Relaxed structures: P3221 SiO2(01-11) on R3m GeTe(11-20)

3 cells of SiO2(01-11) on 4 of GeTe(11-20), with [1-213] along [1-100]; the film is strained by +4.1% and −0.4% in the plane and −0.9% along its normal. The learned potential PET-MAD placed the film on the substrate, for up to three pairs of terminations. DFT then relaxed up to 6 Å on each side of the interface, with the rest of the substrate held and the rest of the film rigid, and the same atoms of each slab alone.

The strained slab of P3221 SiO2(01-11) alone (108 O and 54 Si atoms), relaxed in r2SCAN+rVV10:
162
Lattice="-4.0385 6.0019 0 -13.2395 -6.0019 0 0 0 32" pbc="T T F"
O -14.188 0.569 6.689
O -6.114 -0.568 6.868
O -4.612 2.237 6.955
O -11.045 -2.924 7.552
O -7.939 1.251 7.632
O -4.865 4.969 7.553
Si -10.386 -4.439 7.811
Si -4.753 -0.586 7.84
O -3.26 -0.017 7.83
Si -4.462 3.403 7.93
O -1.205 1.612 7.972
O -8.539 3.816 7.994
O -11.493 -0.319 8.088
Si -7.019 0.021 8.104
Si -1.715 0.079 8.244
Si -11.836 -1.873 8.427
O -13.447 -2.048 8.521
Si -8.727 2.337 8.516
O -10.312 1.969 8.639
O -2.895 3.667 8.581
Si -14.716 -2.984 8.656
O -12.974 1.929 8.678
Si -11.635 1.111 8.767
O -5.652 0.147 9.043
O -11.311 -4.935 9.124
O -8.002 -0.917 9.061
O -5.325 3.191 9.345
O -1.523 0.046 9.896
O -11.354 -1.977 9.994
O -8.113 2.199 10.008
O -14.74 -3.392 10.613
O -11.701 0.642 10.647
Si -8.047 -1.152 10.661
Si -15.243 0.767 10.666
O -4.433 -1.328 10.873
Si -5.059 2.867 10.868
O -7.93 -2.748 11.003
O -14.874 -0.796 10.975
Si -11.056 -0.909 11.127
Si -0.998 1.003 11.052
O -4.684 1.328 11.184
Si -7.918 3.21 11.241
O -12.653 -4.89 11.326
O -9.481 -0.659 11.306
O -10.038 -4.389 11.448
O -6.88 -0.353 11.428
O -3.818 3.752 11.443
Si -15.481 -2.153 11.572
Si -5.272 -0.126 11.556
Si -12.504 1.869 11.594
O -6.379 3.285 11.713
O -11.845 -1.452 12.423
O -1.673 0.549 12.423
O -8.778 2.55 12.423
O -15.141 -2.266 13.155
O -4.968 -0.265 13.155
O -12.074 1.736 13.155
Si -11.74 -1.669 14.02
Si -1.567 0.332 14.02
Si -8.673 2.332 14.02
O -8.192 -1.835 14.109
O -15.298 0.165 14.109
O -5.125 2.166 14.109
O -11.439 -3.231 14.306
O -8.372 0.77 14.306
O -5.305 4.771 14.306
Si -7.657 -3.331 14.415
Si -14.762 -1.33 14.415
Si -4.59 0.671 14.415
O -13.62 -4.745 14.621
O -10.553 -0.744 14.621
O -7.486 3.257 14.621
O -13.164 -1.28 14.678
O -2.992 0.721 14.678
O -10.097 2.722 14.678
Si -12.018 -4.629 14.864
Si -8.951 -0.627 14.864
Si -5.884 3.374 14.864
O -15.5 -1.929 15.715
O -5.328 0.072 15.715
O -12.433 2.073 15.715
O -11.691 -4.743 16.446
O -8.624 -0.742 16.446
O -5.557 3.259 16.446
Si -15.395 -2.146 17.311
Si -5.222 -0.145 17.311
Si -12.328 1.855 17.311
O -11.847 -2.312 17.401
O -1.675 -0.312 17.401
O -8.78 1.689 17.401
O -4.922 -1.708 17.597
O -12.027 0.293 17.597
O -1.855 2.294 17.597
Si -11.312 -3.808 17.707
Si -8.245 0.194 17.707
Si -5.178 4.195 17.707
O -14.208 -1.221 17.913
O -4.035 0.779 17.913
O -11.141 2.78 17.913
O -9.714 -3.757 17.97
O -6.647 0.244 17.97
O -3.58 4.245 17.97
Si -12.607 -1.105 18.156
Si -2.434 0.896 18.156
Si -9.54 2.897 18.156
O -12.05 -4.406 19.007
O -8.983 -0.405 19.007
O -5.916 3.596 19.007
O -12.279 -1.219 19.738
O -2.106 0.782 19.738
O -9.212 2.782 19.738
O -15.422 -2.752 20.541
O -5.249 -0.752 20.541
O -12.355 1.249 20.541
Si -11.951 -4.696 20.588
Si -8.884 -0.695 20.588
Si -5.817 3.307 20.588
O -8.741 -2.262 20.751
O -15.847 -0.261 20.751
O -5.674 1.74 20.751
Si -11.998 -0.251 20.976
Si -1.826 1.75 20.976
Si -8.931 3.751 20.976
O -10.761 -3.841 21.229
O -7.694 0.16 21.229
O -4.627 4.162 21.229
Si -9.146 -3.663 21.431
Si -6.079 0.338 21.431
Si -3.012 4.339 21.431
O -13.402 -4.295 21.497
O -10.335 -0.293 21.497
O -7.268 3.708 21.497
O -12.947 -0.74 22.144
O -2.775 1.261 22.144
O -9.88 3.261 22.144
O -8.699 -3.824 22.942
O -15.804 -1.823 22.942
O -5.632 0.178 22.942
Si -13.034 -4.227 23.429
Si -9.967 -0.226 23.429
Si -6.9 3.775 23.429
O -11.923 -5.332 23.479
O -8.856 -1.33 23.479
O -5.789 2.671 23.479
O -12.5 -2.765 23.65
O -2.327 -0.764 23.65
O -9.433 1.237 23.65
Si -12.781 -1.173 23.712
Si -2.608 0.828 23.712
Si -9.714 2.829 23.712
O -11.376 -0.471 24.121
O -1.204 1.529 24.121
O -8.309 3.53 24.121
Si -8.586 -2.801 24.28
Si -15.691 -0.8 24.28
Si -5.519 1.2 24.28
O -6.951 -2.777 24.555
O -14.056 -0.777 24.555
O -3.884 1.224 24.555
O -9.564 -3.08 25.425
O -6.497 0.921 25.425
O -3.43 4.923 25.425
